Relaxed structures from a DFT study of an adlayer of CO on Mo/Si-terminated tetragonal MoSi2(110)

They can include metastable forms and reference structures, such as a clean host or a free molecule. Learned potentials proposed many of the starting structures, and made any amorphous part.

A slab (C8Mo28O8Si56), relaxed in rev-vdW-DF2 with the first 42 atoms held:
100
Lattice="12.0174 0 0 -6.0044 10.4182 0 0 0 22.5" pbc="T T F"
Si 10.746 0.245 6
Mo 8.155 0.744 6
Si 5.564 1.243 6
Si 3.021 1.733 6
Mo 0.43 2.232 6
Si 9.857 2.732 6
Si 7.314 3.222 6
Mo 4.723 3.721 6
Si 2.132 4.22 6
Si -0.411 4.71 6
Mo -3.002 5.209 6
Si 6.424 5.708 6
Si 3.881 6.198 6
Mo 1.29 6.697 6
Si -1.301 7.197 6
Si -3.844 7.686 6
Mo 5.583 8.186 6
Si 2.992 8.685 6
Si 0.449 9.175 6
Mo -2.142 9.674 6
Si -4.733 10.173 6
Mo 0 0 8.274
Si 9.426 0.499 8.274
Si 6.884 0.989 8.274
Mo 4.293 1.488 8.274
Si 1.702 1.988 8.274
Si -0.841 2.477 8.274
Mo 8.585 2.977 8.274
Si 5.994 3.476 8.274
Si 3.451 3.966 8.274
Mo 0.86 4.465 8.274
Si -1.731 4.964 8.274
Si 7.744 5.454 8.274
Mo 5.153 5.953 8.274
Si 2.562 6.452 8.274
Si 0.019 6.942 8.274
Mo -2.572 7.441 8.274
Si 6.854 7.941 8.274
Si 4.312 8.431 8.274
Mo 1.721 8.93 8.274
Si -0.871 9.429 8.274
Si -3.413 9.919 8.274
Si 5.583 1.243 10.546
Si 3.016 1.734 10.534
Si 9.857 2.724 10.525
Si 7.3 3.223 10.541
Mo 4.726 3.725 10.545
Si 2.148 4.217 10.542
Si -0.425 4.717 10.543
Mo -3.002 5.209 10.548
Si 6.439 5.702 10.543
Si 3.865 6.201 10.542
Mo 1.287 6.694 10.545
Si -1.286 7.196 10.541
Si -3.844 7.694 10.525
Si 2.997 8.685 10.534
Si 0.43 9.176 10.546
Si 10.737 0.248 10.572
Mo 8.161 0.74 10.56
Mo 0.428 2.22 10.576
Mo 5.585 8.198 10.576
Mo -2.148 9.679 10.56
Si -4.724 10.171 10.572
Si 6.888 0.983 12.84
Mo 4.309 1.507 12.776
Si 1.779 2.043 12.806
Si -0.899 2.594 12.768
Mo 8.584 2.979 12.776
Si 5.992 3.478 12.813
Si 3.479 3.98 12.823
Mo 0.86 4.46 12.779
Si -1.748 4.998 12.834
Si 7.761 5.421 12.834
Mo 5.153 5.958 12.779
Si 2.533 6.439 12.824
Si 0.022 6.941 12.814
Mo -2.571 7.44 12.776
Si 6.912 7.824 12.768
Si 4.234 8.376 12.806
Mo 1.704 8.912 12.776
Si -0.875 9.436 12.841
Mo 0 0 12.948
Si 9.369 0.492 12.866
Si -3.355 9.927 12.867
C -0.013 1.189 14.577
C 6.026 9.23 14.577
C 4.366 1.588 14.798
C 8.561 3.024 14.803
C 0.86 4.558 14.801
C 5.153 5.862 14.801
C -2.547 7.402 14.803
C 1.65 8.842 14.799
O -0.059 1.648 15.649
O 6.072 8.771 15.649
O 4.4 1.631 15.953
O 8.54 3.051 15.957
O 0.861 4.627 15.954
O 5.152 5.795 15.954
O -2.525 7.379 15.958
O 1.618 8.807 15.954

A slab (C10Mo28O10Si56), relaxed in rev-vdW-DF2 with the first 42 atoms held:
104
Lattice="12.0174 0 0 -6.0044 10.4182 0 0 0 22.5" pbc="T T F"
Si 10.746 0.245 6
Mo 8.155 0.744 6
Si 5.564 1.243 6
Si 3.021 1.733 6
Mo 0.43 2.232 6
Si 9.857 2.732 6
Si 7.314 3.222 6
Mo 4.723 3.721 6
Si 2.132 4.22 6
Si -0.411 4.71 6
Mo -3.002 5.209 6
Si 6.424 5.708 6
Si 3.881 6.198 6
Mo 1.29 6.697 6
Si -1.301 7.197 6
Si -3.844 7.686 6
Mo 5.583 8.186 6
Si 2.992 8.685 6
Si 0.449 9.175 6
Mo -2.142 9.674 6
Si -4.733 10.173 6
Mo 0 0 8.274
Si 9.426 0.499 8.274
Si 6.884 0.989 8.274
Mo 4.293 1.488 8.274
Si 1.702 1.988 8.274
Si -0.841 2.477 8.274
Mo 8.585 2.977 8.274
Si 5.994 3.476 8.274
Si 3.451 3.966 8.274
Mo 0.86 4.465 8.274
Si -1.731 4.964 8.274
Si 7.744 5.454 8.274
Mo 5.153 5.953 8.274
Si 2.562 6.452 8.274
Si 0.019 6.942 8.274
Mo -2.572 7.441 8.274
Si 6.854 7.941 8.274
Si 4.312 8.431 8.274
Mo 1.721 8.93 8.274
Si -0.871 9.429 8.274
Si -3.413 9.919 8.274
Si 5.587 1.241 10.527
Si 3.013 1.728 10.527
Mo 0.432 2.241 10.534
Si 9.867 2.726 10.536
Si 7.303 3.211 10.534
Mo 4.726 3.705 10.547
Si 2.15 4.213 10.518
Si -0.42 4.712 10.521
Si 6.429 5.706 10.522
Si 3.866 6.197 10.54
Si -1.292 7.198 10.548
Si 2.997 8.698 10.543
Si 0.453 9.176 10.519
Si 10.739 0.245 10.569
Mo 8.171 0.743 10.554
Mo -2.997 5.227 10.572
Mo 1.286 6.692 10.56
Si -3.854 7.688 10.57
Mo 5.583 8.196 10.633
Mo -2.141 9.661 10.577
Si -4.729 10.178 10.555
Si 1.723 2.039 12.736
Si -0.774 9.532 12.725
Si 9.418 0.504 12.847
Mo 4.262 1.491 12.783
Si -0.851 2.485 12.776
Mo 8.61 2.993 12.781
Si 5.974 3.429 12.803
Si 3.465 3.966 12.795
Mo 0.867 4.443 12.768
Si -1.678 4.928 12.777
Si 7.644 5.343 12.75
Mo 5.156 5.896 12.77
Si 2.536 6.385 12.814
Si 0.052 6.92 12.828
Mo 1.709 8.914 12.785
Si -3.436 9.964 12.813
Mo 0.058 0.071 12.873
Si 6.854 7.939 12.895
Si 4.174 8.277 12.876
Mo -2.56 7.43 12.964
Si 6.907 1.012 13.053
C 5.06 8.977 14.393
C -3.115 6.405 14.603
C -2.004 8.493 14.579
C 0.39 0.812 14.706
C 3.971 1.653 14.778
C 8.908 3.043 14.777
C 0.852 4.402 14.796
C 5.116 5.73 14.79
C 1.783 8.625 14.788
C 6.768 0.992 14.935
O -1.723 8.916 15.629
O 5.034 8.924 15.581
O -3.397 6.012 15.662
O 0.558 1.175 15.793
O 3.778 1.765 15.913
O 9.118 3.036 15.914
O 0.841 4.405 15.95
O 5.09 5.633 15.94
O 1.837 8.445 15.928
O 6.779 0.963 16.082

A slab (C10Mo28O10Si56), relaxed in rev-vdW-DF2 with the first 42 atoms held:
104
Lattice="12.0174 0 0 -6.0044 10.4182 0 0 0 22.5" pbc="T T F"
Si 10.746 0.245 6
Mo 8.155 0.744 6
Si 5.564 1.243 6
Si 3.021 1.733 6
Mo 0.43 2.232 6
Si 9.857 2.732 6
Si 7.314 3.222 6
Mo 4.723 3.721 6
Si 2.132 4.22 6
Si -0.411 4.71 6
Mo -3.002 5.209 6
Si 6.424 5.708 6
Si 3.881 6.198 6
Mo 1.29 6.697 6
Si -1.301 7.197 6
Si -3.844 7.686 6
Mo 5.583 8.186 6
Si 2.992 8.685 6
Si 0.449 9.175 6
Mo -2.142 9.674 6
Si -4.733 10.173 6
Mo 0 0 8.274
Si 9.426 0.499 8.274
Si 6.884 0.989 8.274
Mo 4.293 1.488 8.274
Si 1.702 1.988 8.274
Si -0.841 2.477 8.274
Mo 8.585 2.977 8.274
Si 5.994 3.476 8.274
Si 3.451 3.966 8.274
Mo 0.86 4.465 8.274
Si -1.731 4.964 8.274
Si 7.744 5.454 8.274
Mo 5.153 5.953 8.274
Si 2.562 6.452 8.274
Si 0.019 6.942 8.274
Mo -2.572 7.441 8.274
Si 6.854 7.941 8.274
Si 4.312 8.431 8.274
Mo 1.721 8.93 8.274
Si -0.871 9.429 8.274
Si -3.413 9.919 8.274
Si 10.732 0.245 10.544
Si 5.58 1.245 10.531
Si 3.009 1.738 10.541
Mo 0.429 2.237 10.543
Si 9.863 2.72 10.544
Si 7.303 3.215 10.541
Si 2.145 4.221 10.527
Si -0.414 4.715 10.515
Si 6.423 5.714 10.53
Si 3.87 6.205 10.542
Si -3.845 7.686 10.545
Si 0.456 9.179 10.521
Si -4.739 10.164 10.524
Mo 8.162 0.744 10.552
Mo 4.724 3.716 10.556
Mo -3.002 5.228 10.589
Mo 1.285 6.697 10.559
Si -1.291 7.198 10.563
Mo 5.589 8.184 10.569
Si 3.011 8.686 10.554
Mo -2.147 9.661 10.59
Si -0.775 9.514 12.746
Mo -0.005 0.023 12.788
Si 9.419 0.485 12.821
Mo 4.258 1.498 12.795
Si 1.673 2.013 12.798
Si -0.83 2.46 12.798
Mo 8.608 2.987 12.796
Si 5.976 3.449 12.809
Si 3.442 3.963 12.784
Mo 0.863 4.46 12.777
Si -1.672 4.878 12.756
Si 7.648 5.39 12.78
Mo 5.125 5.932 12.787
Si 2.563 6.447 12.807
Si 0.075 6.94 12.83
Si 4.316 8.432 12.848
Mo 1.732 8.925 12.787
Si -3.478 9.998 12.767
Mo -2.536 7.444 12.965
Si 6.822 7.938 13.017
Si 6.902 1.01 13.056
C -2.555 6.267 14.599
C -2.196 8.595 14.581
C -0.129 0.304 14.785
C 3.907 1.642 14.778
C 8.875 2.98 14.796
C 0.872 4.418 14.805
C 4.901 5.619 14.768
C 1.927 8.668 14.779
C 6.726 0.962 14.931
C 6.877 7.896 14.894
O -2.522 5.826 15.678
O -2.03 9.034 15.65
O -0.218 0.468 15.927
O 3.662 1.739 15.905
O 9.057 2.942 15.937
O 4.767 5.442 15.906
O 2.064 8.508 15.918
O 0.878 4.398 15.96
O 6.846 7.88 16.043
O 6.705 0.914 16.078

A slab (C10Mo28O10Si56), relaxed in rev-vdW-DF2 with the first 42 atoms held:
104
Lattice="12.0174 0 0 -6.0044 10.4182 0 0 0 22.5" pbc="T T F"
Si 10.746 0.245 6
Mo 8.155 0.744 6
Si 5.564 1.243 6
Si 3.021 1.733 6
Mo 0.43 2.232 6
Si 9.857 2.732 6
Si 7.314 3.222 6
Mo 4.723 3.721 6
Si 2.132 4.22 6
Si -0.411 4.71 6
Mo -3.002 5.209 6
Si 6.424 5.708 6
Si 3.881 6.198 6
Mo 1.29 6.697 6
Si -1.301 7.197 6
Si -3.844 7.686 6
Mo 5.583 8.186 6
Si 2.992 8.685 6
Si 0.449 9.175 6
Mo -2.142 9.674 6
Si -4.733 10.173 6
Mo 0 0 8.274
Si 9.426 0.499 8.274
Si 6.884 0.989 8.274
Mo 4.293 1.488 8.274
Si 1.702 1.988 8.274
Si -0.841 2.477 8.274
Mo 8.585 2.977 8.274
Si 5.994 3.476 8.274
Si 3.451 3.966 8.274
Mo 0.86 4.465 8.274
Si -1.731 4.964 8.274
Si 7.744 5.454 8.274
Mo 5.153 5.953 8.274
Si 2.562 6.452 8.274
Si 0.019 6.942 8.274
Mo -2.572 7.441 8.274
Si 6.854 7.941 8.274
Si 4.312 8.431 8.274
Mo 1.721 8.93 8.274
Si -0.871 9.429 8.274
Si -3.413 9.919 8.274
Si 10.734 0.24 10.545
Si 5.582 1.243 10.529
Si 3.009 1.736 10.54
Mo 0.432 2.236 10.538
Si 9.866 2.723 10.546
Si 7.306 3.214 10.537
Si 2.147 4.218 10.522
Si -0.417 4.71 10.521
Si 6.426 5.712 10.526
Si 3.875 6.213 10.546
Si -1.29 7.201 10.546
Si 3.008 8.685 10.544
Si 0.463 9.178 10.534
Si -4.732 10.17 10.531
Mo 8.169 0.741 10.558
Mo 4.726 3.713 10.555
Mo -2.995 5.226 10.579
Mo 1.29 6.697 10.566
Si -3.854 7.687 10.565
Mo 5.6 8.182 10.565
Mo -2.141 9.664 10.577
Si -0.784 9.534 12.732
Mo 0.016 0.026 12.785
Si 9.424 0.488 12.829
Mo 4.253 1.498 12.795
Si 1.684 2.021 12.778
Si -0.833 2.456 12.796
Mo 8.609 2.992 12.793
Si 5.974 3.434 12.798
Si 3.447 3.979 12.793
Mo 0.867 4.452 12.773
Si -1.671 4.908 12.781
Si 7.646 5.369 12.757
Mo 5.154 5.93 12.783
Si 2.57 6.44 12.804
Si 0.05 6.913 12.825
Mo 1.702 8.919 12.804
Si -3.467 9.974 12.78
Mo -2.556 7.448 12.945
Si 6.81 7.952 12.871
Si 4.29 8.437 13.033
Si 6.907 1.015 13.061
C -3.027 6.372 14.582
C -2.15 8.563 14.572
C 0.219 0.324 14.773
C 3.921 1.643 14.783
C 8.921 3.019 14.785
C 0.883 4.428 14.801
C 5.174 5.553 14.767
C 1.492 8.59 14.783
C 6.753 1.03 14.939
C 4.362 8.456 14.908
O -1.962 8.999 15.638
O -3.262 5.977 15.654
O 0.347 0.491 15.911
O 3.695 1.744 15.913
O 9.143 3.001 15.921
O 5.189 5.335 15.904
O 1.344 8.388 15.915
O 0.89 4.421 15.956
O 6.748 1.023 16.087
O 4.464 8.445 16.052

A slab (C10Mo28O10Si56), relaxed in rev-vdW-DF2 with the first 42 atoms held:
104
Lattice="12.0174 0 0 -6.0044 10.4182 0 0 0 22.5" pbc="T T F"
Si 10.746 0.245 6
Mo 8.155 0.744 6
Si 5.564 1.243 6
Si 3.021 1.733 6
Mo 0.43 2.232 6
Si 9.857 2.732 6
Si 7.314 3.222 6
Mo 4.723 3.721 6
Si 2.132 4.22 6
Si -0.411 4.71 6
Mo -3.002 5.209 6
Si 6.424 5.708 6
Si 3.881 6.198 6
Mo 1.29 6.697 6
Si -1.301 7.197 6
Si -3.844 7.686 6
Mo 5.583 8.186 6
Si 2.992 8.685 6
Si 0.449 9.175 6
Mo -2.142 9.674 6
Si -4.733 10.173 6
Mo 0 0 8.274
Si 9.426 0.499 8.274
Si 6.884 0.989 8.274
Mo 4.293 1.488 8.274
Si 1.702 1.988 8.274
Si -0.841 2.477 8.274
Mo 8.585 2.977 8.274
Si 5.994 3.476 8.274
Si 3.451 3.966 8.274
Mo 0.86 4.465 8.274
Si -1.731 4.964 8.274
Si 7.744 5.454 8.274
Mo 5.153 5.953 8.274
Si 2.562 6.452 8.274
Si 0.019 6.942 8.274
Mo -2.572 7.441 8.274
Si 6.854 7.941 8.274
Si 4.312 8.431 8.274
Mo 1.721 8.93 8.274
Si -0.871 9.429 8.274
Si -3.413 9.919 8.274
Si 5.577 1.24 10.542
Si 3.029 1.723 10.541
Si 9.856 2.725 10.525
Si 7.306 3.212 10.539
Si 2.146 4.216 10.526
Si -0.423 4.718 10.528
Mo -2.999 5.208 10.546
Si 6.44 5.702 10.529
Si 3.869 6.202 10.528
Si -1.289 7.199 10.537
Si -3.838 7.694 10.527
Si 2.992 8.691 10.528
Si -4.731 10.173 10.543
Si 10.735 0.245 10.573
Mo 8.17 0.74 10.566
Mo 0.432 2.217 10.581
Mo 4.73 3.722 10.555
Mo 1.293 6.692 10.55
Mo 5.594 8.2 10.585
Si 0.437 9.185 10.556
Mo -2.139 9.676 10.581
Mo 4.284 1.527 12.806
Si 1.77 2.044 12.763
Si -0.889 2.567 12.763
Mo 8.602 3.004 12.788
Si 6.01 3.481 12.787
Si 3.467 4.001 12.79
Mo 0.859 4.463 12.778
Si -1.724 4.984 12.783
Si 7.743 5.434 12.803
Mo 5.151 5.955 12.776
Si 2.539 6.423 12.806
Si 0.019 6.954 12.795
Mo -2.562 7.408 12.788
Si 6.915 7.854 12.774
Si 4.233 8.355 12.765
Mo 1.73 8.901 12.791
Si 9.37 0.506 12.857
Si -0.867 9.43 12.857
Mo 11.994 0.005 12.967
Si 6.859 0.988 13.035
Si -3.383 9.909 13.014
C 0.036 1.192 14.595
C 5.614 9.284 14.59
C 4.165 1.989 14.764
C 8.791 3.257 14.784
C 0.875 4.558 14.803
C 5.161 5.847 14.798
C -2.435 7.094 14.779
C 1.803 8.548 14.778
C 6.87 0.953 14.911
C -3.437 9.897 14.89
O 0.025 1.65 15.668
O 5.445 8.861 15.664
O 4.061 2.263 15.886
O 8.908 3.4 15.926
O -2.344 6.915 15.919
O 1.854 8.348 15.918
O 0.892 4.623 15.955
O 5.175 5.775 15.951
O -3.413 9.883 16.039
O 6.932 0.925 16.059

A slab (C14Mo28O14Si56), relaxed in rev-vdW-DF2 with the first 42 atoms held:
112
Lattice="12.0174 0 0 -6.0044 10.4182 0 0 0 22.5" pbc="T T F"
Si 10.746 0.245 6
Mo 8.155 0.744 6
Si 5.564 1.243 6
Si 3.021 1.733 6
Mo 0.43 2.232 6
Si 9.857 2.732 6
Si 7.314 3.222 6
Mo 4.723 3.721 6
Si 2.132 4.22 6
Si -0.411 4.71 6
Mo -3.002 5.209 6
Si 6.424 5.708 6
Si 3.881 6.198 6
Mo 1.29 6.697 6
Si -1.301 7.197 6
Si -3.844 7.686 6
Mo 5.583 8.186 6
Si 2.992 8.685 6
Si 0.449 9.175 6
Mo -2.142 9.674 6
Si -4.733 10.173 6
Mo 0 0 8.274
Si 9.426 0.499 8.274
Si 6.884 0.989 8.274
Mo 4.293 1.488 8.274
Si 1.702 1.988 8.274
Si -0.841 2.477 8.274
Mo 8.585 2.977 8.274
Si 5.994 3.476 8.274
Si 3.451 3.966 8.274
Mo 0.86 4.465 8.274
Si -1.731 4.964 8.274
Si 7.744 5.454 8.274
Mo 5.153 5.953 8.274
Si 2.562 6.452 8.274
Si 0.019 6.942 8.274
Mo -2.572 7.441 8.274
Si 6.854 7.941 8.274
Si 4.312 8.431 8.274
Mo 1.721 8.93 8.274
Si -0.871 9.429 8.274
Si -3.413 9.919 8.274
Si 5.563 1.244 10.54
Si 3.023 1.732 10.541
Si 7.324 3.225 10.525
Si 2.137 4.216 10.522
Si -0.431 4.704 10.521
Si 6.445 5.724 10.548
Si 3.893 6.213 10.52
Mo 1.291 6.697 10.536
Si -1.312 7.181 10.521
Si -3.865 7.669 10.548
Si 3.012 8.69 10.521
Si 0.444 9.178 10.522
Si -4.744 10.168 10.526
Si 10.74 0.244 10.55
Mo 8.146 0.738 10.575
Mo 0.44 2.237 10.575
Si 9.863 2.732 10.551
Mo 4.731 3.708 10.575
Mo -3.001 5.208 10.554
Mo 5.582 8.186 10.555
Mo -2.15 9.685 10.575
Si 6.089 3.535 12.734
Si 3.431 4.012 12.73
Si 2.595 6.494 12.703
Si -0.012 6.902 12.704
Si -0.85 9.382 12.731
Si -3.508 9.854 12.734
Mo 11.997 0.023 12.813
Si 9.425 0.469 12.781
Si -0.838 2.503 12.782
Mo 8.608 2.949 12.812
Mo 0.911 4.511 12.787
Mo 5.121 5.947 12.802
Mo -2.539 7.444 12.802
Mo 1.67 8.885 12.788
Si 6.911 0.973 12.986
Mo 4.291 1.488 13.025
Si 1.673 2.001 12.985
Si -1.707 4.945 13.004
Si 7.743 5.468 13.034
Si 6.856 7.921 13.034
Si 4.289 8.447 13.004
C 3.894 0.353 14.62
C 4.666 2.618 14.627
C 1.368 5.013 14.675
C 1.219 8.403 14.683
C 11.775 0.301 14.786
C 8.862 2.636 14.775
C 4.882 5.861 14.799
C -2.291 7.522 14.798
C 6.815 0.802 14.862
C 1.749 2.194 14.859
C -1.359 4.812 14.868
C 7.648 5.276 14.93
C 6.961 8.083 14.932
C 3.948 8.569 14.87
O 4.849 3.048 15.697
O -2.309 10.342 15.688
O 1.675 5.268 15.766
O 0.915 8.16 15.777
O 11.614 0.463 15.924
O 9.049 2.45 15.906
O 4.744 5.849 15.948
O -2.146 7.529 15.947
O 6.784 0.655 16.001
O 1.771 2.352 15.997
O -1.252 4.738 16.01
O 3.846 8.631 16.013
O 7.681 5.129 16.069
O 6.93 8.208 16.074

A slab (C14Mo28O14Si56), relaxed in rev-vdW-DF2 with the first 42 atoms held:
112
Lattice="12.0174 0 0 -6.0044 10.4182 0 0 0 22.5" pbc="T T F"
Si 10.746 0.245 6
Mo 8.155 0.744 6
Si 5.564 1.243 6
Si 3.021 1.733 6
Mo 0.43 2.232 6
Si 9.857 2.732 6
Si 7.314 3.222 6
Mo 4.723 3.721 6
Si 2.132 4.22 6
Si -0.411 4.71 6
Mo -3.002 5.209 6
Si 6.424 5.708 6
Si 3.881 6.198 6
Mo 1.29 6.697 6
Si -1.301 7.197 6
Si -3.844 7.686 6
Mo 5.583 8.186 6
Si 2.992 8.685 6
Si 0.449 9.175 6
Mo -2.142 9.674 6
Si -4.733 10.173 6
Mo 0 0 8.274
Si 9.426 0.499 8.274
Si 6.884 0.989 8.274
Mo 4.293 1.488 8.274
Si 1.702 1.988 8.274
Si -0.841 2.477 8.274
Mo 8.585 2.977 8.274
Si 5.994 3.476 8.274
Si 3.451 3.966 8.274
Mo 0.86 4.465 8.274
Si -1.731 4.964 8.274
Si 7.744 5.454 8.274
Mo 5.153 5.953 8.274
Si 2.562 6.452 8.274
Si 0.019 6.942 8.274
Mo -2.572 7.441 8.274
Si 6.854 7.941 8.274
Si 4.312 8.431 8.274
Mo 1.721 8.93 8.274
Si -0.871 9.429 8.274
Si -3.413 9.919 8.274
Si 10.749 0.231 10.524
Mo 8.158 0.741 10.534
Si 5.567 1.262 10.534
Si 3.021 1.733 10.515
Si 9.86 2.737 10.527
Si 7.296 3.233 10.531
Si 2.134 4.226 10.542
Si -0.406 4.709 10.543
Si 3.894 6.192 10.544
Si -1.306 7.19 10.533
Si -3.858 7.695 10.543
Si 3.014 8.679 10.513
Si 0.435 9.188 10.505
Mo -2.14 9.677 10.538
Si -4.723 10.148 10.547
Mo 0.437 2.241 10.573
Mo 4.708 3.725 10.575
Mo -2.999 5.205 10.59
Si 6.429 5.711 10.559
Mo 1.289 6.691 10.568
Mo 5.581 8.185 10.561
Si 9.418 0.437 12.718
Si 6.894 1.003 12.723
Si 1.766 1.928 12.727
Si -0.886 2.428 12.735
Si 2.614 6.529 12.734
Si -0.01 7.003 12.741
Si -0.873 9.456 12.723
Mo 11.995 0.021 12.804
Mo 4.337 1.47 12.798
Mo 8.616 2.913 12.791
Si 7.74 5.458 12.81
Mo 5.138 5.953 12.832
Mo -2.528 7.475 12.805
Mo 1.668 8.956 12.77
Si 6.05 3.482 13.016
Si 3.465 3.956 13.002
Mo 0.842 4.491 13.048
Si -1.764 4.972 12.994
Si 6.885 7.93 13.021
Si 4.299 8.443 13.021
Si -3.43 9.914 13.002
C 1.128 5.691 14.622
C 4.783 1.236 14.734
C 8.82 2.232 14.67
C 0.47 3.4 14.673
C -2.076 7.689 14.749
C 1.281 9.142 14.743
C 11.806 0.201 14.798
C 4.964 5.926 14.821
C 6.443 3.572 14.882
C 3.286 3.693 14.868
C -2.022 4.888 14.851
C 7.059 7.763 14.918
C 3.944 8.508 14.884
C -3.498 10.166 14.896
O 0.293 2.972 15.742
O 1.252 6.173 15.68
O 8.965 1.84 15.755
O 11.686 0.275 15.947
O 5.074 1.117 15.851
O -1.782 7.802 15.866
O 1.035 9.255 15.867
O 3.224 3.487 15.999
O 6.608 3.683 16.014
O -2.221 4.852 15.985
O 4.849 5.906 15.977
O 3.838 8.536 16.027
O -3.482 10.336 16.031
O 7.088 7.654 16.062

A slab (C14Mo28O14Si56), relaxed in rev-vdW-DF2 with the first 42 atoms held:
112
Lattice="12.0174 0 0 -6.0044 10.4182 0 0 0 22.5" pbc="T T F"
Si 10.746 0.245 6
Mo 8.155 0.744 6
Si 5.564 1.243 6
Si 3.021 1.733 6
Mo 0.43 2.232 6
Si 9.857 2.732 6
Si 7.314 3.222 6
Mo 4.723 3.721 6
Si 2.132 4.22 6
Si -0.411 4.71 6
Mo -3.002 5.209 6
Si 6.424 5.708 6
Si 3.881 6.198 6
Mo 1.29 6.697 6
Si -1.301 7.197 6
Si -3.844 7.686 6
Mo 5.583 8.186 6
Si 2.992 8.685 6
Si 0.449 9.175 6
Mo -2.142 9.674 6
Si -4.733 10.173 6
Mo 0 0 8.274
Si 9.426 0.499 8.274
Si 6.884 0.989 8.274
Mo 4.293 1.488 8.274
Si 1.702 1.988 8.274
Si -0.841 2.477 8.274
Mo 8.585 2.977 8.274
Si 5.994 3.476 8.274
Si 3.451 3.966 8.274
Mo 0.86 4.465 8.274
Si -1.731 4.964 8.274
Si 7.744 5.454 8.274
Mo 5.153 5.953 8.274
Si 2.562 6.452 8.274
Si 0.019 6.942 8.274
Mo -2.572 7.441 8.274
Si 6.854 7.941 8.274
Si 4.312 8.431 8.274
Mo 1.721 8.93 8.274
Si -0.871 9.429 8.274
Si -3.413 9.919 8.274
Si 10.744 0.227 10.52
Si 5.574 1.245 10.523
Si 2.999 1.722 10.528
Mo 0.418 2.208 10.531
Si 9.874 2.722 10.539
Si 7.318 3.223 10.534
Si 6.433 5.713 10.513
Si 3.874 6.213 10.534
Mo 1.295 6.715 10.532
Si -1.288 7.197 10.538
Si -3.848 7.701 10.54
Mo 5.587 8.178 10.546
Si 3.01 8.686 10.518
Si 0.437 9.194 10.537
Mo -2.138 9.678 10.548
Si -4.728 10.139 10.544
Mo 8.164 0.759 10.573
Mo 4.718 3.723 10.574
Si 2.104 4.224 10.558
Si -0.384 4.708 10.559
Mo -2.986 5.195 10.606
Si 9.439 0.361 12.731
Si 1.7 1.924 12.737
Si 5.99 3.459 12.743
Si 7.71 5.605 12.733
Si 2.584 6.513 12.741
Mo 4.264 1.54 12.785
Si -0.798 2.469 12.768
Si 3.45 3.991 12.78
Mo 5.15 5.913 12.78
Si 0.028 6.96 12.755
Mo -2.521 7.457 12.81
Mo 1.675 8.936 12.782
Si -0.898 9.473 12.777
Mo 5.989 10.406 12.795
Si 6.818 0.961 13.012
Mo 8.593 2.979 12.976
Si -1.69 5.009 13.036
Si 6.864 7.958 13.038
Si 4.294 8.394 13.033
Si -3.427 9.919 12.999
Mo 0.963 4.456 13.22
C 9.196 1.963 14.59
C 7.961 4.034 14.563
C 4.091 2.151 14.689
C 11.947 0.077 14.808
C 0.967 3.214 14.768
C 1.453 5.57 14.787
C 4.948 5.566 14.755
C -2.19 7.507 14.79
C 1.306 8.803 14.758
C 6.611 1.119 14.891
C -1.382 4.782 14.893
C 6.998 7.691 14.931
C 4.027 8.382 14.916
C -3.287 10.092 14.886
O 9.496 1.56 15.642
O 7.654 4.441 15.613
O 3.972 2.502 15.789
O 0.984 2.673 15.799
O 1.719 6.034 15.821
O 4.814 5.396 15.892
O -1.954 7.533 15.926
O 1.029 8.765 15.882
O 11.924 0.071 15.965
O 6.566 1.203 16.035
O -1.37 4.639 16.037
O -3.132 10.196 16.02
O 6.979 7.525 16.067
O 3.981 8.317 16.061
